Relaxed crystal structures

Na3InO3 (P-1), relaxed in r2SCAN:
{"group": "P-1", "cell": {"a": 5.928, "b": 6.352, "c": 6.382, "alpha": 62.1, "beta": 89.92, "gamma": 89.15}, "sites": [["Na", "2i", 0.0543, 0.0082, 0.2461], ["Na", "2i", 0.3749, 0.2168, 0.4922], ["Na", "2i", 0.4164, 0.8018, 0.9628], ["In", "2i", 0.1416, 0.4989, 0.799], ["O", "2i", 0.2043, 0.4645, 0.1471], ["O", "2i", 0.2467, 0.1715, 0.8536], ["O", "2i", 0.2594, 0.8296, 0.5902]]}

Na3InO3 (P21/c), relaxed in r2SCAN:
{"group": "P2_1/c", "cell": {"a": 6.079, "b": 12.663, "c": 6.371, "beta": 121.38}, "sites": [["In", "4e", 0.0876, 0.8477, 0.8418], ["O", "4e", 1.0046, 0.768, 1.0745], ["O", "4e", 0.4757, 0.8703, 1.0242], ["O", "4e", 0.8105, 0.9536, 0.6213], ["Na", "4e", 0.9238, 0.8969, 0.2932], ["Na", "4e", 0.4785, 0.0192, 0.2502], ["Na", "4e", 0.5668, 0.7824, 0.3824]]}

Sm3SbO3 (C2/m), relaxed in r2SCAN:
{"group": "C2/m", "cell": {"a": 13.421, "b": 3.962, "c": 11.985, "beta": 118.65}, "sites": [["Sm", "4i", 0.1196, 0, 0.442], ["Sm", "4i", 0.1287, 0, 0.8987], ["Sm", "4i", 0.3446, 0, 0.7931], ["Sb", "4i", 0.379, 0, 0.3188], ["O", "4i", 0.0638, 0, 0.1991], ["O", "4i", 0.3105, 0, 0.5898], ["O", "4i", 0.3382, 0, 0.9876]]}

Ag3BiO3 (I41), relaxed in r2SCAN:
{"group": "I4_1", "cell": {"a": 14.276, "c": 8.783}, "sites": [["Ag", "8b", 0.0001, 0.2295, 0], ["Ag", "8b", 0.0263, 0.5886, 0.1168], ["Ag", "8b", 0.054, 0.4095, 0.7849], ["Ag", "8b", 0.0595, 0.9169, 0.2253], ["Ag", "8b", 0.1449, 0.1965, 0.7666], ["Ag", "8b", 0.1492, 0.7158, 0.2464], ["Bi", "8b", 0.0986, 0.7783, 0.6299], ["Bi", "8b", 0.0994, 0.2716, 0.3777], ["O", "8b", 0.0376, 0.9075, 0.6637], ["O", "8b", 0.0354, 0.3994, 0.3377], ["O", "8b", 0.0443, 0.2822, 0.6525], ["O", "8b", 0.0429, 0.7945, 0.3617], ["O", "8b", 0.1254, 0.245, 0.1317], ["O", "8b", 0.1277, 0.7558, 0.8762]]}

Ag32O15 (P-43m), no spin, relaxed in r2SCAN:
{"group": "P-43m", "cell": {"a": 9.425}, "sites": [["Ag", "4e", 0.1031, 0.1031, 0.1031], ["Ag", "4e", 0.625, 0.625, 0.625], ["Ag", "12i", 0.1246, 0.1246, 0.6258], ["Ag", "12i", 0.6308, 0.6308, 0.1212], ["O", "1b", 0.5, 0.5, 0.5], ["O", "3c", 0, 0.5, 0.5], ["O", "3d", 0.5, 0, 0], ["O", "4e", 0.2358, 0.2358, 0.2358], ["O", "4e", 0.75, 0.75, 0.75]]}

Rb3TlO3 (P21/c), relaxed in r2SCAN:
{"group": "P2_1/c", "cell": {"a": 7.831, "b": 7.143, "c": 11.49, "beta": 93.61}, "sites": [["Rb", "4e", 0.0574, 0.1306, 0.1552], ["Rb", "4e", 0.3594, 0.1826, 0.9252], ["Rb", "4e", 0.3685, 0.7009, 0.8095], ["Tl", "4e", 0.1658, 0.5937, 0.0698], ["O", "4e", 0.1083, 0.0374, 0.3947], ["O", "4e", 0.2591, 0.6336, 0.5373], ["O", "4e", 0.3089, 0.0682, 0.6956]]}

Rb3InO3 (P21/c), relaxed in r2SCAN:
{"group": "P2_1/c", "cell": {"a": 7.735, "b": 7.101, "c": 11.368, "beta": 94.12}, "sites": [["Rb", "4e", 0.0545, 0.1245, 0.1556], ["Rb", "4e", 0.3583, 0.1733, 0.9258], ["Rb", "4e", 0.37, 0.6924, 0.8079], ["In", "4e", 0.1605, 0.5876, 0.0682], ["O", "4e", 0.1069, 0.0464, 0.4019], ["O", "4e", 0.2525, 0.6479, 0.5406], ["O", "4e", 0.3018, 0.0605, 0.6941]]}
